Relaxed structures from a DFT study of S substituting for Si at the coincidence interface of B20 CoSi(001) with two sheets of graphene

They can include metastable forms and reference structures, such as a clean host or a free molecule. Learned potentials proposed many of the starting structures, and made any amorphous part.

A periodic cell (C60Co48SSi47), relaxed in r2SCAN+rVV10 with the first 46 atoms held:
156
Lattice="8.7486 0 0 0 8.7486 0 1.9064 1.4703 21.3063" pbc="T T T"
C 3.593 1.201 15.536
C 2.238 1.596 15.544
C 1.842 2.95 15.548
C 3.99 8.596 15.549
C 5.925 1.786 15.564
C 4.571 2.179 15.555
C 8.259 2.369 15.584
C 6.903 2.764 15.576
C 9.238 3.348 15.565
C 4.177 3.535 15.566
C 2.821 3.928 15.556
C 6.508 4.119 15.555
C 5.155 4.514 15.559
C 8.843 4.702 15.559
C 7.488 5.097 15.554
C 2.426 5.284 15.564
C 9.821 5.679 15.573
C 4.761 5.868 15.554
C 3.407 6.262 15.568
C 7.092 6.451 15.572
C 5.738 6.847 15.556
C 9.427 7.034 15.595
C 8.072 7.43 15.605
C 3.01 7.617 15.573
C 1.655 8.012 15.579
C 5.343 8.201 15.555
C 7.677 8.786 15.586
C 6.32 9.18 15.57
C 10.008 9.366 15.568
C 8.655 9.762 15.577
Co 3.533 2.921 18.769
Co 7.903 2.899 18.754
Si 2.714 5.113 18.761
Si 7.092 5.099 18.757
Co 3.523 7.294 18.759
Co 7.903 7.28 18.751
Si 2.715 9.491 18.763
Si 7.088 9.472 18.757
Si 5.713 2.848 19.347
Si 10.085 2.848 19.347
Si 5.711 7.226 19.334
Si 10.083 7.224 19.342
Co 4.876 5.074 19.565
Co 9.248 5.068 19.566
Co 4.873 9.445 19.571
Co 9.249 9.444 19.57
Co 3.857 0.488 0.412
Co 8.23 0.489 0.412
Si 2.978 2.717 0.359
Si 7.35 2.717 0.362
Co 3.857 4.865 0.411
Co 8.23 4.865 0.412
Si 2.978 7.089 0.362
Si 7.35 7.09 0.363
Co 1.657 1.4 1.694
Co 6.029 1.398 1.696
Si 0.791 3.548 1.739
Si 5.164 3.544 1.742
Co 1.656 5.775 1.698
Co 6.03 5.772 1.696
Si 0.788 7.917 1.744
Si 5.163 7.916 1.744
Si 3.798 1.354 2.548
Si 8.169 1.355 2.544
Co 2.929 3.592 2.593
Co 7.3 3.593 2.598
Si 3.799 5.729 2.551
Si 8.171 5.73 2.552
Co 2.93 7.959 2.597
Co 7.3 7.962 2.6
Si 1.604 0.531 3.906
Si 5.983 0.535 3.928
Co 0.728 2.684 3.861
Co 5.115 2.675 3.874
Si 1.609 4.912 3.922
Si 5.985 4.912 3.929
Co 5.113 7.049 3.879
Co 0.733 7.051 3.881
Si 2.983 2.727 4.72
Si 7.347 2.721 4.732
Si 2.974 7.097 4.736
Si 7.351 7.095 4.742
Co 3.847 0.486 4.781
Co 8.213 0.488 4.763
Co 3.845 4.862 4.783
Co 8.219 4.865 4.784
Co 1.673 1.418 5.982
Co 6.042 1.403 6.066
Si 0.798 3.549 6.113
Si 5.165 3.542 6.12
Co 1.674 5.774 6.055
Co 6.039 5.775 6.067
Si 5.164 7.928 6.127
Si 0.805 7.96 6.153
Si 3.749 1.332 6.939
Si 8.202 1.346 6.887
Co 2.923 3.582 6.934
Co 7.303 3.575 6.941
Si 3.808 5.723 6.928
Si 8.169 5.716 6.924
Co 2.925 7.935 6.917
Co 7.299 7.967 6.937
Co 0.749 2.649 8.218
Co 5.148 2.642 8.219
Co 0.755 6.977 8.188
Co 5.148 7.057 8.239
Si 1.617 4.878 8.475
Si 5.992 4.896 8.454
Si 6.002 9.253 8.492
Co 8.3 9.215 8.948
Si 7.341 2.641 9.035
Si 3.041 2.734 9.039
Co 3.822 4.849 9.05
Co 8.172 4.822 9.031
Si 2.954 6.985 8.99
Si 7.375 7.027 9.033
Co 3.712 9.185 9.01
S 1.63 1.036 9.523
C 3.714 4.826 12.245
C 7.213 1.328 12.338
C 5.86 1.722 12.3
C 3.13 2.493 12.335
C 5.464 3.076 12.279
C 4.11 3.47 12.273
C 7.796 3.661 12.303
C 6.441 4.056 12.276
C 1.381 4.243 12.297
C 8.775 4.64 12.284
C 2.358 5.222 12.275
C 6.047 5.41 12.263
C 4.694 5.806 12.255
C 8.381 5.996 12.291
C 7.025 6.389 12.285
C 1.964 6.576 12.318
C 9.359 6.973 12.336
C 4.298 7.16 12.3
C 2.943 7.554 12.348
C 6.631 7.744 12.298
C 5.276 8.138 12.3
C 7.61 8.722 12.343
C 4.881 9.492 12.307
C 3.526 1.138 12.357
C 9.546 1.912 12.411
C 8.193 2.306 12.362
C 1.775 2.889 12.353
C 8.964 8.327 12.387
C 2.548 8.908 12.408
C 1.193 9.304 12.439
Co 7.018 4.157 20.85
Co 7.017 8.53 20.849
Si 3.523 2.019 20.86
Si 7.897 2.015 20.857
Co 2.641 4.163 20.851
Si 3.525 6.396 20.856
Si 7.898 6.391 20.854
Co 2.64 8.535 20.851

A periodic cell (C60Co48SSi47), relaxed in r2SCAN+rVV10 with the first 46 atoms held:
156
Lattice="8.7486 0 0 0 8.7486 0 1.9064 1.4703 21.3063" pbc="T T T"
C 3.593 1.201 15.536
C 2.238 1.596 15.544
C 1.842 2.95 15.548
C 3.99 8.596 15.549
C 5.925 1.786 15.564
C 4.571 2.179 15.555
C 8.259 2.369 15.584
C 6.903 2.764 15.576
C 9.238 3.348 15.565
C 4.177 3.535 15.566
C 2.821 3.928 15.556
C 6.508 4.119 15.555
C 5.155 4.514 15.559
C 8.843 4.702 15.559
C 7.488 5.097 15.554
C 2.426 5.284 15.564
C 9.821 5.679 15.573
C 4.761 5.868 15.554
C 3.407 6.262 15.568
C 7.092 6.451 15.572
C 5.738 6.847 15.556
C 9.427 7.034 15.595
C 8.072 7.43 15.605
C 3.01 7.617 15.573
C 1.655 8.012 15.579
C 5.343 8.201 15.555
C 7.677 8.786 15.586
C 6.32 9.18 15.57
C 10.008 9.366 15.568
C 8.655 9.762 15.577
Co 3.533 2.921 18.769
Co 7.903 2.899 18.754
Si 2.714 5.113 18.761
Si 7.092 5.099 18.757
Co 3.523 7.294 18.759
Co 7.903 7.28 18.751
Si 2.715 9.491 18.763
Si 7.088 9.472 18.757
Si 5.713 2.848 19.347
Si 10.085 2.848 19.347
Si 5.711 7.226 19.334
Si 10.083 7.224 19.342
Co 4.876 5.074 19.565
Co 9.248 5.068 19.566
Co 4.873 9.445 19.571
Co 9.249 9.444 19.57
Co 3.855 0.487 0.421
Co 8.228 0.487 0.424
Si 2.975 2.715 0.36
Si 7.349 2.713 0.367
Co 3.858 4.865 0.415
Co 8.228 4.862 0.419
Si 2.977 7.09 0.366
Si 7.351 7.089 0.367
Co 1.657 1.396 1.712
Co 6.028 1.393 1.711
Si 0.784 3.543 1.746
Si 5.166 3.542 1.746
Co 1.655 5.776 1.704
Co 6.033 5.771 1.704
Si 0.791 7.918 1.754
Si 5.166 7.916 1.751
Si 8.169 1.348 2.564
Si 3.799 1.357 2.557
Co 2.926 3.598 2.586
Co 7.301 3.581 2.613
Si 3.799 5.734 2.552
Si 8.174 5.724 2.56
Co 2.936 7.971 2.623
Co 7.301 7.959 2.618
Si 1.604 0.53 3.939
Si 5.981 0.528 3.946
Co 0.738 2.673 3.886
Co 5.107 2.67 3.893
Si 1.608 4.913 3.931
Si 5.99 4.907 3.928
Co 0.745 7.047 3.892
Co 5.119 7.044 3.89
Si 2.946 2.755 4.688
Si 2.976 7.085 4.747
Si 7.362 7.082 4.749
Co 3.838 0.511 4.848
Co 8.225 0.486 4.808
Si 7.348 2.702 4.752
Co 3.841 4.869 4.784
Co 8.226 4.85 4.792
Co 1.712 1.382 6.093
Co 6.022 1.379 6.083
Si 0.794 3.532 6.14
Si 5.196 3.581 6.103
Co 1.674 5.756 6.088
Co 6.061 5.751 6.076
Si 0.781 7.899 6.145
Si 5.194 7.858 6.111
S 3.737 1.319 6.927
Co 2.939 3.525 6.939
Co 7.305 3.55 6.946
Si 3.803 5.688 6.947
Co 2.921 7.946 6.934
Si 8.164 1.317 6.961
Si 8.186 5.693 6.951
Co 7.303 7.932 6.959
Co 0.771 2.627 8.24
Co 5.109 2.614 8.179
Co 5.144 7.024 8.229
Co 0.778 7.012 8.254
Si 1.623 4.851 8.478
Si 5.993 4.85 8.468
Si 6.024 9.222 8.539
Si 1.575 9.217 8.568
Co 3.797 9.239 8.914
Si 7.344 2.61 9.046
Co 3.815 4.815 9.047
Co 8.181 4.792 9.046
Si 2.995 7.005 9.048
Si 2.954 2.67 9.119
Si 7.36 6.969 9.059
Co 8.167 9.167 9.079
C 8.795 4.671 12.25
C 3.734 4.858 12.231
C 2.378 5.253 12.243
C 3.546 1.17 12.273
C 7.233 1.36 12.287
C 5.879 1.754 12.275
C 9.566 1.943 12.28
C 8.212 2.338 12.29
C 3.151 2.525 12.267
C 1.795 2.921 12.264
C 5.484 3.109 12.267
C 4.13 3.503 12.252
C 7.815 3.692 12.271
C 6.46 4.088 12.274
C 1.401 4.276 12.25
C 6.066 5.441 12.274
C 4.713 5.838 12.258
C 8.399 6.027 12.265
C 7.044 6.421 12.28
C 1.983 6.608 12.259
C 9.378 7.004 12.267
C 4.318 7.191 12.278
C 2.963 7.586 12.272
C 6.649 7.774 12.281
C 5.295 8.169 12.28
C 8.983 8.358 12.27
C 7.628 8.754 12.275
C 2.567 8.941 12.278
C 1.214 9.338 12.278
C 4.901 9.524 12.268
Si 3.522 2.018 20.865
Si 7.896 2.014 20.861
Co 2.641 4.161 20.856
Co 7.019 4.155 20.855
Si 3.523 6.395 20.859
Si 7.898 6.39 20.856
Co 2.642 8.536 20.857
Co 7.018 8.53 20.855

A slab (C60Co48SSi47, net moment 1.3 μB), relaxed in r2SCAN+rVV10 with the first 46 atoms held:
156
Lattice="8.7486 0 0 0 8.7486 0 0 0 31.25" pbc="T T F"
C 6.32 0.431 9.846
C 1.259 0.617 9.844
C 3.593 1.201 9.812
C 2.238 1.596 9.82
C 5.925 1.786 9.84
C 4.571 2.179 9.831
C 1.842 2.95 9.824
C 0.489 3.348 9.842
C 4.177 3.535 9.842
C 2.821 3.928 9.833
C 6.508 4.119 9.832
C 5.155 4.514 9.836
C 0.094 4.702 9.836
C 7.488 5.097 9.831
C 2.426 5.284 9.84
C 1.072 5.679 9.85
C 4.761 5.868 9.831
C 3.407 6.262 9.844
C 7.092 6.451 9.848
C 5.738 6.847 9.833
C 3.01 7.617 9.849
C 5.343 8.201 9.832
C 3.99 8.596 9.825
C 7.677 0.037 9.863
C 8.655 1.013 9.854
C 8.259 2.369 9.861
C 6.903 2.764 9.853
C 0.678 7.034 9.872
C 8.072 7.43 9.881
C 1.655 8.012 9.856
Si 2.715 0.742 13.039
Si 7.088 0.723 13.034
Co 3.533 2.921 13.045
Co 7.903 2.899 13.03
Si 2.714 5.113 13.038
Si 7.092 5.099 13.033
Co 3.523 7.294 13.036
Co 7.903 7.28 13.028
Si 1.336 2.848 13.624
Si 5.713 2.848 13.624
Si 1.334 7.224 13.619
Si 5.711 7.226 13.61
Co 0.5 0.695 13.847
Co 4.873 0.696 13.848
Co 0.499 5.068 13.842
Co 4.876 5.074 13.842
C 2.586 0.165 6.483
C 1.231 0.561 6.486
C 4.919 0.749 6.481
C 3.564 1.144 6.48
C 7.252 1.332 6.487
C 5.897 1.727 6.483
C 0.836 1.915 6.485
C 8.23 2.31 6.487
C 3.169 2.498 6.48
C 1.815 2.893 6.481
C 5.502 3.082 6.482
C 4.148 3.477 6.481
C 7.835 3.665 6.485
C 6.48 4.06 6.484
C 1.419 4.248 6.483
C 0.065 4.643 6.485
C 3.752 4.831 6.482
C 2.398 5.226 6.483
C 6.085 5.415 6.484
C 4.731 5.81 6.483
C 8.418 5.998 6.487
C 7.064 6.393 6.487
C 2.003 6.581 6.486
C 0.648 6.976 6.489
C 4.336 7.164 6.483
C 2.981 7.559 6.484
C 6.669 7.748 6.486
C 5.314 8.143 6.483
C 0.253 8.331 6.489
C 7.647 8.726 6.489
Co 7.007 4.15 15.148
Co 7.005 8.522 15.149
Si 3.52 2.004 15.16
Si 7.894 1.999 15.157
Co 2.631 4.155 15.151
Si 3.52 6.378 15.157
Si 7.893 6.374 15.154
Co 2.631 8.527 15.151
Co 1.385 1.938 16.026
Co 5.76 1.938 16.026
Si 0.498 4.178 15.964
Si 4.873 4.178 15.963
Co 1.384 6.311 16.026
Co 5.76 6.311 16.026
Si 0.498 8.549 15.964
Si 4.872 8.55 15.964
Co 3.566 2.861 17.31
Co 7.939 2.861 17.309
Co 3.565 7.231 17.312
Co 7.939 7.231 17.311
Si 2.697 0.629 17.364
Si 7.07 0.628 17.362
Si 2.696 5.003 17.367
Si 7.072 5.003 17.367
Co 0.459 0.673 18.216
Co 4.835 0.677 18.219
Si 1.331 2.817 18.168
Si 5.707 2.818 18.172
Co 0.462 5.052 18.225
Co 4.835 5.051 18.223
Si 1.33 7.186 18.172
Si 5.704 7.188 18.173
Si 3.522 1.997 19.542
Si 7.891 1.997 19.544
Co 2.643 4.136 19.508
Co 7.025 4.138 19.506
Co 2.646 8.503 19.499
Co 7.022 8.508 19.498
Si 3.515 6.366 19.552
Si 7.888 6.367 19.553
Si 0.506 8.549 20.348
Co 1.375 1.942 20.391
Co 5.754 1.956 20.417
Si 0.507 4.184 20.372
Si 4.887 4.185 20.36
Co 1.369 6.31 20.436
Co 5.751 6.321 20.422
Si 4.885 8.557 20.354
Si 2.697 0.638 21.735
Si 7.062 0.636 21.737
Co 3.579 2.871 21.685
Co 7.959 2.874 21.701
Co 3.573 7.247 21.693
Co 7.951 7.242 21.702
Si 2.695 5.008 21.761
Si 7.068 5.003 21.776
Si 1.351 2.797 22.508
Co 0.457 0.664 22.566
Co 4.818 0.669 22.575
Si 5.706 2.827 22.579
Co 4.82 5.023 22.589
Si 1.329 7.194 22.56
Si 5.691 7.179 22.568
Co 0.452 5.008 22.704
Co 7.022 8.503 23.837
Co 2.662 4.111 23.872
Co 7.088 4.118 23.908
Co 2.671 8.507 23.851
Si 7.874 1.901 24.026
Si 3.562 1.969 24.101
Si 3.578 6.379 24.081
Si 7.901 6.44 24.079
Co 5.73 1.915 24.7
Co 1.341 1.967 24.667
Co 1.384 6.34 24.689
Co 5.737 6.3 24.705
Si 0.532 8.53 24.739
Si 4.896 8.503 24.747
Si 4.923 4.122 24.771
S 0.746 4.197 24.936

A slab (C60Co48SSi47, net moment 3.4 μB), relaxed in r2SCAN+rVV10 with the first 46 atoms held:
156
Lattice="8.7486 0 0 0 8.7486 0 0 0 31.25" pbc="T T F"
C 6.32 0.431 9.846
C 1.259 0.617 9.844
C 3.593 1.201 9.812
C 2.238 1.596 9.82
C 5.925 1.786 9.84
C 4.571 2.179 9.831
C 1.842 2.95 9.824
C 0.489 3.348 9.842
C 4.177 3.535 9.842
C 2.821 3.928 9.833
C 6.508 4.119 9.832
C 5.155 4.514 9.836
C 0.094 4.702 9.836
C 7.488 5.097 9.831
C 2.426 5.284 9.84
C 1.072 5.679 9.85
C 4.761 5.868 9.831
C 3.407 6.262 9.844
C 7.092 6.451 9.848
C 5.738 6.847 9.833
C 3.01 7.617 9.849
C 5.343 8.201 9.832
C 3.99 8.596 9.825
C 7.677 0.037 9.863
C 8.655 1.013 9.854
C 8.259 2.369 9.861
C 6.903 2.764 9.853
C 0.678 7.034 9.872
C 8.072 7.43 9.881
C 1.655 8.012 9.856
Si 2.715 0.742 13.039
Si 7.088 0.723 13.034
Co 3.533 2.921 13.045
Co 7.903 2.899 13.03
Si 2.714 5.113 13.038
Si 7.092 5.099 13.033
Co 3.523 7.294 13.036
Co 7.903 7.28 13.028
Si 1.336 2.848 13.624
Si 5.713 2.848 13.624
Si 1.334 7.224 13.619
Si 5.711 7.226 13.61
Co 0.5 0.695 13.847
Co 4.873 0.696 13.848
Co 0.499 5.068 13.842
Co 4.876 5.074 13.842
C 2.611 0.171 6.482
C 1.256 0.566 6.485
C 4.944 0.754 6.481
C 3.589 1.149 6.479
C 7.277 1.338 6.486
C 5.922 1.733 6.483
C 0.861 1.921 6.484
C 8.255 2.316 6.486
C 3.194 2.504 6.479
C 1.839 2.899 6.481
C 5.527 3.087 6.481
C 4.173 3.482 6.48
C 7.86 3.671 6.485
C 6.505 4.066 6.484
C 1.444 4.254 6.482
C 0.09 4.649 6.485
C 3.777 4.837 6.481
C 2.423 5.232 6.483
C 6.11 5.42 6.484
C 4.756 5.815 6.482
C 8.443 6.003 6.487
C 7.089 6.399 6.486
C 2.028 6.587 6.485
C 0.673 6.982 6.488
C 4.361 7.17 6.483
C 3.006 7.565 6.484
C 6.693 7.753 6.486
C 5.339 8.148 6.483
C 0.278 8.336 6.488
C 7.672 8.732 6.488
Co 7.006 4.149 15.148
Co 7.006 8.522 15.149
Si 3.519 2.003 15.16
Si 7.894 1.999 15.157
Co 2.631 4.156 15.15
Si 3.52 6.38 15.156
Si 7.893 6.374 15.154
Co 2.63 8.527 15.151
Co 1.386 1.938 16.026
Co 5.761 1.937 16.025
Si 0.498 4.176 15.964
Si 4.873 4.178 15.963
Co 1.383 6.311 16.026
Co 5.761 6.312 16.024
Si 0.498 8.551 15.966
Si 4.873 8.55 15.964
Co 3.567 2.859 17.311
Co 7.936 2.86 17.309
Co 3.563 7.235 17.311
Co 7.94 7.231 17.311
Si 2.696 0.628 17.368
Si 7.073 0.629 17.365
Si 2.699 5.005 17.362
Si 7.07 5.003 17.365
Co 0.453 0.676 18.227
Co 4.843 0.674 18.226
Si 1.326 2.813 18.166
Si 5.706 2.816 18.17
Co 0.46 5.053 18.226
Co 4.836 5.056 18.224
Si 1.33 7.191 18.172
Si 5.702 7.187 18.167
Si 3.511 1.988 19.536
Co 2.629 4.134 19.493
Co 7.017 4.133 19.507
Si 3.511 6.369 19.547
Co 2.639 8.507 19.506
Co 7.002 8.498 19.509
Si 7.892 2 19.558
Si 7.892 6.367 19.552
Co 1.378 1.95 20.41
Co 5.751 1.949 20.421
Si 0.503 4.18 20.366
Si 4.887 4.187 20.358
Co 1.374 6.321 20.417
Co 5.762 6.323 20.445
Si 0.518 8.565 20.37
Si 4.872 8.565 20.373
Co 3.574 2.888 21.633
Co 7.949 2.873 21.709
Co 3.578 7.23 21.678
Co 7.946 7.268 21.682
Si 2.7 0.671 21.805
Si 7.055 0.651 21.777
Si 2.689 5.013 21.768
Si 7.063 4.998 21.771
Si 1.356 2.824 22.549
Co 0.445 0.685 22.593
Co 4.818 0.65 22.552
Si 5.625 2.78 22.631
Co 0.44 5.041 22.583
Co 4.81 5.054 22.593
Si 1.323 7.188 22.563
Si 5.702 7.212 22.576
Co 2.653 8.439 23.849
Co 2.665 4.113 23.884
Co 7.045 4.092 23.86
Co 7.072 8.515 23.88
Si 7.932 6.353 24.13
Si 7.955 1.978 24.185
Si 3.563 6.354 24.168
Co 1.555 1.94 24.631
Co 5.672 1.88 24.743
Co 1.356 6.289 24.702
Co 5.769 6.339 24.697
Si 0.54 8.499 24.731
Si 4.867 8.481 24.674
Si 0.5 4.137 24.755
Si 4.989 4.252 24.794
S 3.657 2.724 25.57

A slab (C60Co48SSi47, net moment 1.3 μB), relaxed in r2SCAN+rVV10 with the first 46 atoms held:
156
Lattice="8.7486 0 0 0 8.7486 0 0 0 31.25" pbc="T T F"
C 6.32 0.431 9.846
C 1.259 0.617 9.844
C 3.593 1.201 9.812
C 2.238 1.596 9.82
C 5.925 1.786 9.84
C 4.571 2.179 9.831
C 1.842 2.95 9.824
C 0.489 3.348 9.842
C 4.177 3.535 9.842
C 2.821 3.928 9.833
C 6.508 4.119 9.832
C 5.155 4.514 9.836
C 0.094 4.702 9.836
C 7.488 5.097 9.831
C 2.426 5.284 9.84
C 1.072 5.679 9.85
C 4.761 5.868 9.831
C 3.407 6.262 9.844
C 7.092 6.451 9.848
C 5.738 6.847 9.833
C 3.01 7.617 9.849
C 5.343 8.201 9.832
C 3.99 8.596 9.825
C 7.677 0.037 9.863
C 8.655 1.013 9.854
C 8.259 2.369 9.861
C 6.903 2.764 9.853
C 0.678 7.034 9.872
C 8.072 7.43 9.881
C 1.655 8.012 9.856
Si 2.715 0.742 13.039
Si 7.088 0.723 13.034
Co 3.533 2.921 13.045
Co 7.903 2.899 13.03
Si 2.714 5.113 13.038
Si 7.092 5.099 13.033
Co 3.523 7.294 13.036
Co 7.903 7.28 13.028
Si 1.336 2.848 13.624
Si 5.713 2.848 13.624
Si 1.334 7.224 13.619
Si 5.711 7.226 13.61
Co 0.5 0.695 13.847
Co 4.873 0.696 13.848
Co 0.499 5.068 13.842
Co 4.876 5.074 13.842
C 2.589 0.161 6.483
C 1.234 0.556 6.486
C 4.921 0.744 6.481
C 3.567 1.139 6.479
C 7.255 1.327 6.486
C 5.9 1.722 6.483
C 0.839 1.911 6.484
C 8.233 2.306 6.486
C 3.172 2.494 6.479
C 1.817 2.889 6.481
C 5.505 3.077 6.482
C 4.15 3.472 6.48
C 7.838 3.66 6.485
C 6.483 4.056 6.484
C 1.422 4.244 6.483
C 0.068 4.639 6.485
C 3.755 4.827 6.481
C 2.4 5.222 6.483
C 6.088 5.41 6.484
C 4.734 5.805 6.482
C 8.421 5.993 6.487
C 7.066 6.388 6.486
C 2.005 6.577 6.486
C 0.651 6.972 6.488
C 4.338 7.16 6.483
C 2.984 7.555 6.484
C 6.671 7.743 6.486
C 5.317 8.138 6.483
C 0.256 8.326 6.489
C 7.65 8.721 6.488
Co 7.007 4.149 15.148
Co 7.005 8.522 15.149
Si 3.519 2.003 15.16
Si 7.894 1.998 15.158
Co 2.63 4.155 15.15
Si 3.52 6.379 15.157
Si 7.895 6.375 15.154
Co 2.63 8.528 15.15
Co 1.384 1.938 16.027
Co 5.761 1.937 16.026
Si 0.498 4.178 15.966
Si 4.873 4.178 15.963
Co 1.385 6.312 16.026
Co 5.761 6.311 16.024
Si 0.499 8.551 15.966
Si 4.873 8.551 15.964
Co 3.565 2.86 17.309
Co 7.942 2.857 17.31
Co 3.566 7.235 17.311
Co 7.941 7.233 17.307
Si 2.696 0.628 17.366
Si 7.072 0.627 17.367
Si 2.697 5.005 17.363
Si 7.074 5.003 17.363
Co 0.463 0.675 18.227
Co 4.832 0.677 18.222
Si 1.328 2.812 18.172
Si 5.704 2.811 18.169
Co 0.456 5.054 18.231
Co 4.838 5.053 18.221
Si 1.329 7.189 18.172
Si 5.707 7.192 18.169
Si 3.51 1.992 19.543
Co 2.63 4.136 19.491
Co 7.014 4.124 19.501
Si 3.514 6.37 19.546
Co 2.632 8.508 19.511
Co 7.018 8.509 19.504
Si 7.896 1.993 19.561
Si 7.895 6.373 19.553
Co 1.369 1.943 20.416
Co 5.765 1.963 20.424
Si 0.511 4.179 20.375
Si 4.882 4.186 20.357
Co 1.383 6.329 20.425
Co 5.751 6.319 20.403
Si 0.509 8.563 20.38
Si 4.885 8.569 20.364
Co 3.568 2.878 21.638
Co 7.95 2.877 21.705
Co 7.948 7.243 21.689
Co 3.566 7.254 21.678
Si 7.064 0.644 21.768
Si 2.704 0.678 21.813
Si 2.682 5.002 21.758
Si 7.051 4.996 21.762
Si 5.716 7.192 22.534
Co 4.843 0.637 22.553
Co 0.433 0.668 22.605
Si 1.38 2.787 22.601
Si 5.609 2.808 22.613
Co 0.425 5.03 22.582
Co 4.813 5.068 22.558
Si 1.316 7.185 22.581
Co 2.686 4.173 23.848
Co 7.032 4.092 23.863
Co 2.693 8.452 23.864
Co 7.038 8.502 23.867
Si 3.544 6.323 24.14
Si 7.913 6.331 24.119
Si 7.883 1.963 24.163
Co 1.406 1.877 24.721
Co 5.562 1.966 24.718
Si 0.555 4.067 24.73
Si 4.869 4.186 24.729
Co 1.339 6.254 24.693
Co 5.745 6.3 24.675
Si 0.478 8.428 24.728
Si 4.891 8.418 24.677
S 3.522 1.148 25.589
